Relaxed structures: Ima2 Ba2In2O5(100) on Fm-3m KCl(100)

1 cell of Ba2In2O5(100) on 2 of KCl(100), with [010] along [001]; the film is strained by +4.7% and +2.1% in the plane and −3.0% along its normal. The learned potential PET-MAD placed the film on the substrate, for up to three pairs of terminations. DFT then relaxed up to 6 Å on each side of the interface, with the rest of the substrate held and the rest of the film rigid, and the same atoms of each slab alone.

The interface (12 Ba, 12 Cl, 12 In, 12 K and 30 O atoms), relaxed in r2SCAN+rVV10:
78
Lattice="4.4126 4.4126 0 -4.4126 4.4126 0 0 0 56" pbc="T T F"
Cl -0.002 0.002 6.815
K -2.207 2.208 6.841
K 2.205 2.208 6.841
Cl -0.002 4.414 6.815
Cl -2.204 2.209 9.933
Cl 2.209 2.209 9.933
K -4.405 4.418 9.933
K 0.007 4.418 9.933
Cl 0 0 13.057
K -2.206 2.206 13.057
K 2.206 2.206 13.057
Cl 0 4.413 13.057
K 0 0 16.177
Cl -2.206 2.206 16.177
Cl 2.206 2.206 16.177
K 0 4.413 16.177
Cl 0.09 4.616 19.201
K 1.991 2.157 19.323
K -2.003 2.299 19.266
Cl -0.081 8.646 19.398
K -0.002 6.226 21.889
Cl -1.657 3.257 22.212
Cl 1.504 1.944 23.353
K 3.41 4.438 23.885
O 0.931 5.308 23.947
In -0.225 3.755 24.25
O -0.95 3.234 26.004
O -0.405 8.235 26.198
Ba 1.359 6.074 26.509
Ba -3.041 5.739 26.628
O 1.428 3.63 28.156
O -0.755 5.823 28.163
In 3.638 3.681 28.271
In -0.733 3.638 28.383
O -0.706 1.477 28.508
O -2.908 3.652 28.479
Ba 1.434 5.762 30.08
Ba -2.821 5.92 30.082
O 3.31 3.499 30.537
O -0.58 4.047 30.537
O 0.247 1.447 32.371
In -0.888 3.219 32.373
O 1.488 7.107 32.374
In -0.288 8.238 32.373
O 3.305 3.503 34.208
O -0.579 4.049 34.207
Ba 1.433 5.762 34.666
Ba -2.818 5.918 34.662
O -0.684 1.468 36.263
O -2.939 3.629 36.27
In -0.723 3.664 36.418
In -0.724 8.078 36.419
O 1.474 3.629 36.568
O -0.686 5.88 36.572
Ba -2.979 5.762 38.172
Ba 1.592 5.92 38.174
O -1.102 3.499 38.629
O 3.832 4.047 38.629
O 1.488 2.695 40.466
In -0.288 3.825 40.465
O 0.247 5.859 40.463
In -0.888 7.632 40.465
O -1.107 3.503 42.3
O 3.833 4.049 42.299
Ba -2.979 5.762 42.758
Ba 1.595 5.918 42.754
O 1.429 3.658 44.297
In -0.716 3.668 44.419
O -0.703 5.848 44.408
O -0.64 1.525 44.642
In -0.658 8.107 44.566
O -2.86 3.652 44.718
Ba 1.673 1.678 46.257
Ba 1.521 5.632 46.363
O 3.251 3.613 46.57
O -0.305 3.875 46.981
In -1.248 3.169 48.505
O 1.823 6.463 49.176

The strained slab of Ima2 Ba2In2O5(100) alone (12 Ba, 12 In and 30 O atoms), relaxed in r2SCAN+rVV10:
54
Lattice="4.4126 4.4126 0 -4.4126 4.4126 0 0 0 40.32" pbc="T T F"
O 0.913 5.46 7.468
In -0.26 4.171 8.127
O -0.957 3.279 9.672
O 3.745 4.122 10.011
Ba 1.718 5.817 10.237
Ba 1.264 1.275 10.325
O 1.424 3.576 11.94
O -0.701 5.804 11.856
In -0.745 8.009 12.012
O -2.907 3.645 12.166
In -0.726 3.659 12.16
O -0.713 1.513 12.277
Ba 1.437 5.766 13.824
Ba -2.818 5.925 13.826
O 3.313 3.503 14.281
O -0.577 4.051 14.281
O 0.25 1.451 16.115
In -0.885 3.224 16.117
O 1.491 7.112 16.118
In -0.285 8.242 16.117
O 3.308 3.508 17.952
O -0.576 4.053 17.951
Ba 1.436 5.766 18.411
Ba -2.815 5.922 18.406
O -0.681 1.473 20.007
O -2.936 3.633 20.014
In -0.72 3.669 20.162
In -0.721 8.083 20.163
O 1.477 3.633 20.312
O -0.683 5.885 20.317
Ba -2.976 5.766 21.916
Ba 1.595 5.925 21.918
O -1.099 3.503 22.373
O 3.835 4.051 22.373
O 1.491 2.699 24.21
In -0.285 3.83 24.209
O 0.25 5.864 24.207
In -0.885 7.636 24.209
O -1.104 3.508 26.044
O 3.836 4.053 26.043
Ba -2.977 5.766 26.502
Ba 1.598 5.922 26.498
O 1.432 3.662 28.041
In -0.713 3.673 28.163
O -0.7 5.852 28.152
In -0.655 8.112 28.31
O -0.637 1.53 28.387
O -2.857 3.657 28.463
Ba 1.676 1.682 30.001
Ba 1.524 5.636 30.107
O 3.254 3.618 30.314
O -0.302 3.88 30.725
In -1.246 3.173 32.249
O 1.826 6.468 32.92
